Relaxed point defects in K2TeO3 (P-3)

Each is one defect in a periodic cell, named by the atoms that it adds and removes. Nearby atoms may have rearranged, and its site needn't be the most stable one. Unless it was free, the lattice is the bulk crystal's, which may come from another functional.

Te in place of one K atom (K23O36Te13, charge +2, atomic moments summing to 0.7 μB), loosely relaxed in r2SCAN:
72
Lattice="9.4391 5.4497 0 0 10.8993 0 0 0 14.0906" pbc="T T T"
K 6.272 10.882 0.028
K 9.426 5.443 0.061
K 0.124 3.669 0.796
K 6.186 3.716 0.796
K 3.087 8.922 0.799
O 4.848 6.762 1.522
O 3.475 3.305 1.564
O 1.151 6.272 1.567
O 6.963 8.708 1.734
O 4.078 11.391 1.691
O 7.829 12.516 1.692
O 1.378 1.486 2.172
O 0.525 8.979 2.217
O 7.468 5.89 2.278
Te 3.18 12.716 2.634
Te 9.413 12.667 2.646
Te 6.222 7.278 2.655
K 3.143 5.436 3.421
K 6.278 10.892 3.549
Te 9.412 5.438 3.597
Te 9.434 9.033 4.329
Te 3.12 9.105 4.33
Te 6.316 14.534 4.317
O 9.01 7.16 4.77
O 1.654 10.385 4.754
O 8.177 15.166 4.755
O 1.561 3.778 5.297
O 5.384 4.921 5.272
O 2.496 7.644 5.286
O 8.195 9.846 5.443
O 4.416 9.782 5.474
O 6.236 13.081 5.47
K 6.341 7.415 6.2
K 3.247 12.571 6.19
K 9.275 12.695 6.195
K 3.145 5.443 6.956
K 9.436 5.447 7.093
K 6.291 10.897 7.119
K 6.237 3.649 7.93
K 0.036 3.658 7.926
K 3.149 9.023 7.931
O 1.523 1.448 8.649
O 3.618 3.363 8.613
O 7.41 6.042 8.646
O 1.1 6.07 8.606
O 4.702 6.896 8.621
O 0.489 8.843 8.644
O 6.808 8.816 8.694
O 4.226 11.478 8.694
O 7.824 12.387 8.7
Te 3.12 1.82 9.528
Te 6.291 7.237 9.53
Te 0.017 7.274 9.526
K 3.139 5.438 10.511
K 6.281 10.891 10.591
K 9.432 16.336 10.589
Te 9.405 9.03 11.57
Te 3.106 9.106 11.573
Te 6.329 14.524 11.573
O 1.599 3.943 12.381
O 5.213 4.871 12.385
O 2.605 7.506 12.377
O 8.941 7.477 12.487
O 4.715 9.43 12.45
O 1.997 10.281 12.498
O 8.317 10.255 12.453
O 5.795 12.974 12.455
O 7.913 14.882 12.484
K 6.27 7.309 13.182
K 3.174 12.688 13.196
K 9.396 12.661 13.185
K 3.139 5.428 13.973
